Relaxed surfaces of Hf5Si3 (P63/mcm)

Miller indices refer to the conventional cell with roughly a = 7.8 Å, c = 5.5 Å. A slab's termination, or an adsorbate's site, needn't be the most stable one. Unless it was free, the lattice is the bulk crystal's, which may come from another functional.

A (11-22) slab with H added as an adsorbate (HHf40Si24), relaxed in RPBE with the first 32 atoms held:
65
Lattice="9.6865 0 0 0 13.7516 0 0 0 23.1015" pbc="T T F"
Si 6.577 0 6.417
Hf 1.699 1.728 6.601
Si 5.878 4.203 6.642
Si 5.878 9.549 6.642
Hf 1.699 12.024 6.601
Hf 7.862 2.355 6.775
Hf 3.121 4.564 6.785
Hf 3.121 9.187 6.785
Hf 7.862 11.397 6.775
Si 0.416 4.138 7.076
Hf 5.643 6.876 7.126
Si 0.416 9.613 7.076
Hf 0.673 6.876 7.246
Si 9.39 0 7.386
Hf 4.807 1.745 7.508
Hf 4.807 12.006 7.508
Si 3.205 6.876 8.413
Hf 8.007 5.133 8.581
Hf 8.007 8.619 8.581
Si 2.713 2.705 8.942
Si 2.713 11.046 8.942
Hf 9.585 2.243 9.106
Hf 9.585 11.509 9.106
Hf 2.377 0 9.186
Hf 7.146 0 9.227
Hf 4.743 4.63 9.174
Hf 4.743 9.122 9.174
Si 6.827 2.708 9.4
Si 6.827 11.043 9.4
Hf 1.549 5.12 9.74
Hf 1.549 8.631 9.74
Si 6.33 6.876 9.862
Si 9.639 0 10.745
Hf 4.735 1.757 10.873
Hf 4.735 11.994 10.873
Si 9.143 4.163 11.197
Si 9.143 9.588 11.197
Hf 8.825 6.876 11.342
Hf 1.543 2.25 11.429
Hf 3.904 6.876 11.395
Hf 1.543 11.502 11.429
Hf 6.392 4.626 11.484
Hf 6.392 9.126 11.484
Si 3.588 4.178 11.691
Si 3.588 9.574 11.691
Hf 7.958 1.743 12.032
Hf 7.958 12.009 12.032
Si 3.079 0 12.203
Hf 1.451 5.139 13.058
Hf 1.451 8.612 13.058
Si 6.661 6.876 13.185
Hf 5.601 0 13.385
Hf 0.636 0 13.481
Si 5.846 2.759 13.531
Si 5.846 10.993 13.531
Hf 3.164 2.318 13.822
Hf 8.103 4.499 13.823
Hf 8.103 9.252 13.823
Hf 3.164 11.434 13.822
Si 0.412 2.678 13.96
Hf 4.585 5.291 14.048
Hf 4.585 8.461 14.048
Si 0.412 11.074 13.96
Si 9.359 6.876 14.149
H 4.387 6.876 15.309

A (11-22) slab with H added as an adsorbate (HHf40Si24), relaxed in RPBE with the first 32 atoms held:
65
Lattice="9.6865 0 0 0 13.7516 0 0 0 23.1015" pbc="T T F"
Si 6.577 0 6.417
Hf 1.699 1.728 6.601
Si 5.878 4.203 6.642
Si 5.878 9.549 6.642
Hf 1.699 12.024 6.601
Hf 7.862 2.355 6.775
Hf 3.121 4.564 6.785
Hf 3.121 9.187 6.785
Hf 7.862 11.397 6.775
Si 0.416 4.138 7.076
Hf 5.643 6.876 7.126
Si 0.416 9.613 7.076
Hf 0.673 6.876 7.246
Si 9.39 0 7.386
Hf 4.807 1.745 7.508
Hf 4.807 12.006 7.508
Si 3.205 6.876 8.413
Hf 8.007 5.133 8.581
Hf 8.007 8.619 8.581
Si 2.713 2.705 8.942
Si 2.713 11.046 8.942
Hf 9.585 2.243 9.106
Hf 9.585 11.509 9.106
Hf 2.377 0 9.186
Hf 7.146 0 9.227
Hf 4.743 4.63 9.174
Hf 4.743 9.122 9.174
Si 6.827 2.708 9.4
Si 6.827 11.043 9.4
Hf 1.549 5.12 9.74
Hf 1.549 8.631 9.74
Si 6.33 6.876 9.862
Si 9.64 13.749 10.735
Hf 4.734 1.745 10.855
Hf 4.738 11.993 10.864
Si 9.145 4.167 11.211
Si 9.143 9.586 11.198
Hf 1.537 2.243 11.434
Hf 3.904 6.871 11.415
Hf 8.824 6.88 11.358
Hf 1.538 11.498 11.428
Hf 6.388 4.631 11.491
Hf 6.387 9.122 11.497
Si 3.568 4.162 11.64
Si 3.571 9.579 11.656
Hf 7.96 1.736 12.022
Hf 7.964 12.009 12.019
Si 3.079 13.744 12.175
Hf 1.48 5.098 13.126
Hf 1.477 8.619 13.087
Si 6.609 6.888 13.216
Hf 5.594 0.003 13.357
Si 5.861 2.73 13.525
Si 5.876 11.02 13.53
Hf 0.654 13.741 13.47
Hf 3.135 2.319 13.825
Hf 8.098 4.523 13.824
Hf 8.122 9.245 13.819
Hf 3.17 11.441 13.809
Si 0.354 2.638 13.941
Hf 4.627 5.15 13.958
Hf 4.59 8.609 13.993
Si 0.419 11.076 13.971
Si 9.395 6.871 14.168
H 2.866 4.284 14.605
